Relaxed structures: R3m RbIO3(11-20) on I-42d CuGaSe2(110)

3 cells of RbIO3(11-20) on 2 of CuGaSe2(110), with [0001] along [1-10]; the film is strained by +2.1% and +0.9% in the plane and −0.8% along its normal. The learned potential PET-MAD placed the film on the substrate, for up to three pairs of terminations. DFT then relaxed up to 6 Å on each side of the interface, with the rest of the substrate held and the rest of the film rigid, and the same atoms of each slab alone.

The interface (24 Cu, 24 Ga, 18 I, 54 O, 18 Rb and 48 Se atoms), relaxed in r2SCAN+rVV10:
186
Lattice="4.6083 6.4309 0 -8.9742 6.4309 0 0 0 56" pbc="T T F"
Se -3.401 2.473 7.021
Se -5.584 8.904 7.021
Se -7.938 5.701 7.362
Se -1.146 5.7 7.362
Ga -5.898 6.819 7.941
Ga 0.893 6.819 7.941
Cu -1.494 3.41 7.966
Cu -3.676 9.841 7.966
Cu -6.474 9.459 9.162
Cu 0.317 9.459 9.162
Se 0.098 2.423 9.375
Se -4.485 5.522 9.371
Se 2.306 5.522 9.371
Ga -2.25 6.434 9.36
Ga 4.541 6.435 9.36
Se -2.085 8.853 9.375
Ga -1.067 3.226 11.33
Cu -5.586 6.423 11.316
Cu 1.205 6.423 11.316
Se -5.537 8.832 11.306
Se 1.254 8.832 11.306
Ga -3.25 9.657 11.33
Se -7.863 5.647 11.35
Se -1.071 5.647 11.35
Cu 0 0 13.309
Se 0.021 2.399 13.325
Ga -4.487 3.215 13.309
Ga 2.304 3.215 13.309
Se -4.448 5.639 13.294
Se 2.343 5.639 13.294
Cu -2.183 6.431 13.309
Se -2.161 8.83 13.325
Se -3.356 2.424 15.302
Cu -1.091 3.215 15.287
Se -1.07 5.615 15.272
Ga -5.579 6.431 15.287
Ga 1.213 6.431 15.287
Se -5.539 8.855 15.302
Cu -3.274 9.646 15.287
Se -3.253 12.045 15.272
Se 0.039 2.424 17.25
Se -2.144 8.855 17.25
Ga 0 0 17.265
Cu -4.487 3.215 17.265
Cu 2.304 3.215 17.265
Se -4.466 5.615 17.28
Se 2.326 5.615 17.28
Ga -2.183 6.431 17.265
Ga -1.091 3.215 19.243
Cu -5.579 6.431 19.243
Cu 1.213 6.431 19.243
Se -5.557 8.83 19.228
Se 1.234 8.83 19.228
Ga -3.274 9.646 19.243
Se -7.843 5.639 19.258
Se -1.052 5.639 19.258
Cu 0 0 21.221
Se 0.021 2.399 21.236
Ga -4.487 3.215 21.221
Ga 2.304 3.215 21.221
Se -4.448 5.639 21.205
Se 2.343 5.639 21.205
Cu -2.183 6.431 21.221
Se -2.161 8.83 21.236
Se -3.356 2.424 23.214
Cu -1.091 3.215 23.199
Se -1.07 5.615 23.183
Ga -5.579 6.431 23.199
Ga 1.213 6.431 23.199
Se -5.539 8.855 23.214
Cu -3.274 9.646 23.199
Se -3.253 12.045 23.183
Cu 2.239 3.229 25.128
Se -2.136 8.855 25.142
Ga 0.002 0.004 25.174
Se -0.011 2.426 25.154
Se -4.45 5.597 25.208
Se 2.321 5.616 25.209
Ga -2.173 6.433 25.172
Cu 0.135 9.629 25.208
Se -5.596 8.746 27.026
Se -7.786 5.623 27.139
Ga -3.353 9.63 27.091
Ga -1.135 3.221 27.165
Se -1.022 5.651 27.168
Se 1.188 8.787 27.208
Cu -5.433 6.351 27.289
Cu 1.325 6.384 27.27
Cu -2.725 6.526 28.525
Cu 4.176 6.545 28.568
Ga 2.229 3.252 28.903
Se -0.034 2.399 29.121
Se -2.391 8.822 29.135
Ga -0.106 9.662 29.058
Se 2.225 5.566 29.334
Se -4.635 5.582 29.428
O -5.761 8.923 30.427
O 0.356 8.915 30.813
I -4.883 9.962 31.692
O 0.066 1.735 32.029
Rb -6.655 6.672 32.122
I -4.432 3.734 32.207
Rb -2.036 6.97 32.15
Rb 2.21 7.007 32.307
O -1.621 10.276 32.285
O -1.833 3.825 32.376
I -0.045 3.472 32.483
O 2.65 4.06 32.621
O -4.318 8.609 32.732
O 0.384 8.992 33.565
O -4.231 5.759 33.942
O 0.07 5.97 33.886
O -4.14 12.084 33.969
O 0.131 3.161 34.244
O 2.82 7.12 35.242
I 0.021 0.484 35.26
I -4.428 6.958 35.3
O -6.227 7.176 35.268
Rb -2.119 10.294 35.313
I 0.045 7.024 35.357
O -1.757 7.304 35.445
Rb -2.231 3.877 35.466
Rb 2.412 3.964 35.493
O -4.272 5.817 36.707
O 0.255 5.817 36.707
O -4.192 12.248 36.707
O 0.208 2.601 37.143
O -4.239 9.031 37.143
O 0.289 9.031 37.143
I -4.552 3.806 38.492
I -0.024 3.806 38.492
O -1.839 4.137 38.493
O 2.688 4.137 38.493
Rb -6.703 7.11 38.493
Rb -2.175 7.11 38.493
Rb 2.352 7.11 38.493
I -4.471 10.237 38.492
O -1.758 10.568 38.493
O 0.215 2.602 39.84
O -4.232 9.033 39.84
O 0.295 9.033 39.84
O -4.279 5.816 40.276
O 0.248 5.816 40.276
O -4.199 12.247 40.276
I -0.065 0.591 41.625
Rb -2.215 3.895 41.627
Rb 2.312 3.895 41.627
I -4.511 7.022 41.625
I 0.016 7.022 41.625
O -6.326 7.352 41.627
O -1.799 7.352 41.627
O 2.729 7.352 41.627
Rb -2.135 10.326 41.627
O -4.272 5.817 42.974
O 0.255 5.817 42.974
O -4.192 12.248 42.974
O 0.208 2.601 43.41
O -4.239 9.031 43.41
O 0.289 9.031 43.41
I -4.489 3.824 44.768
I 0.038 3.824 44.768
O -1.781 4.058 44.75
O 2.746 4.058 44.75
Rb -6.638 7.171 44.75
Rb -2.111 7.171 44.75
Rb 2.417 7.171 44.75
I -4.408 10.255 44.768
O -1.7 10.489 44.75
O 0.164 2.718 46.225
O -4.282 9.149 46.225
O 0.245 9.149 46.225
O -4.272 6.039 46.308
O 0.255 6.038 46.308
O -4.192 12.469 46.308
Rb -2.193 3.816 47.835
Rb 2.335 3.816 47.835
Rb -2.112 10.247 47.835
I -0.058 0.385 47.945
I -4.505 6.816 47.945
I 0.023 6.816 47.945
O -6.296 7.199 47.891
O -1.769 7.199 47.891
O 2.759 7.199 47.891
O -4.463 5.324 48.975
O 0.064 5.324 48.975
O -4.382 11.755 48.975

The strained slab of R3m RbIO3(11-20) alone (18 I, 54 O and 18 Rb atoms), relaxed in r2SCAN+rVV10:
90
Lattice="4.6083 6.4309 0 -8.9742 6.4309 0 0 0 32" pbc="T T F"
O -0.011 2.03 7.109
O -4.458 8.46 7.109
O 0.07 8.46 7.109
I -4.595 3.501 8.139
I -0.068 3.501 8.139
I -4.515 9.932 8.139
O -1.853 3.855 8.197
O 2.675 3.855 8.197
Rb -6.717 6.927 8.228
Rb -2.19 6.928 8.229
Rb 2.338 6.928 8.229
O -1.772 10.286 8.197
O 0.159 2.711 9.753
O -4.353 5.812 9.845
O 0.175 5.812 9.845
O -4.287 9.142 9.753
O 0.24 9.142 9.753
O -4.272 12.243 9.845
I -0.039 0.481 11.291
Rb -2.201 3.825 11.327
Rb 2.326 3.825 11.327
I -4.486 6.912 11.291
I 0.042 6.912 11.291
O -6.292 7.132 11.302
O -1.765 7.132 11.302
O 2.763 7.132 11.302
Rb -2.121 10.256 11.327
O -4.319 5.703 12.645
O 0.209 5.703 12.645
O -4.238 12.134 12.645
O 0.161 2.487 13.081
O -4.285 8.918 13.081
O 0.242 8.918 13.081
I -4.598 3.692 14.43
I -0.071 3.692 14.43
O -1.885 4.023 14.431
O 2.642 4.023 14.431
Rb -6.749 6.996 14.431
Rb -2.221 6.996 14.431
Rb 2.306 6.996 14.431
I -4.517 10.123 14.43
O -1.804 10.454 14.431
O 0.168 2.488 15.779
O -4.278 8.919 15.779
O 0.249 8.919 15.779
O -4.326 5.702 16.215
O 0.202 5.702 16.215
O -4.245 12.133 16.215
I -0.111 0.477 17.564
Rb -2.262 3.781 17.565
Rb 2.266 3.781 17.565
I -4.558 6.908 17.564
I -0.03 6.908 17.564
O -6.372 7.238 17.565
O -1.845 7.238 17.565
O 2.683 7.238 17.565
Rb -2.181 10.212 17.565
O -4.319 5.703 18.913
O 0.209 5.703 18.913
O -4.238 12.134 18.913
O 0.161 2.487 19.349
O -4.285 8.918 19.349
O 0.242 8.918 19.349
I -4.536 3.71 20.706
I -0.008 3.71 20.706
O -1.827 3.944 20.689
O 2.7 3.944 20.689
Rb -6.685 7.057 20.689
Rb -2.157 7.057 20.689
Rb 2.37 7.057 20.689
I -4.455 10.141 20.706
O -1.747 10.375 20.689
O 0.118 2.604 22.163
O -4.319 5.925 22.247
O 0.209 5.925 22.247
O -4.329 9.035 22.163
O 0.199 9.035 22.163
O -4.238 12.355 22.247
Rb -2.239 3.702 23.774
Rb 2.288 3.702 23.774
O -6.343 7.085 23.829
O -1.815 7.085 23.829
O 2.712 7.085 23.829
Rb -2.158 10.133 23.774
I -0.104 0.271 23.883
I -4.551 6.702 23.883
I -0.024 6.702 23.883
O -4.509 5.21 24.913
O 0.018 5.21 24.913
O -4.429 11.641 24.913
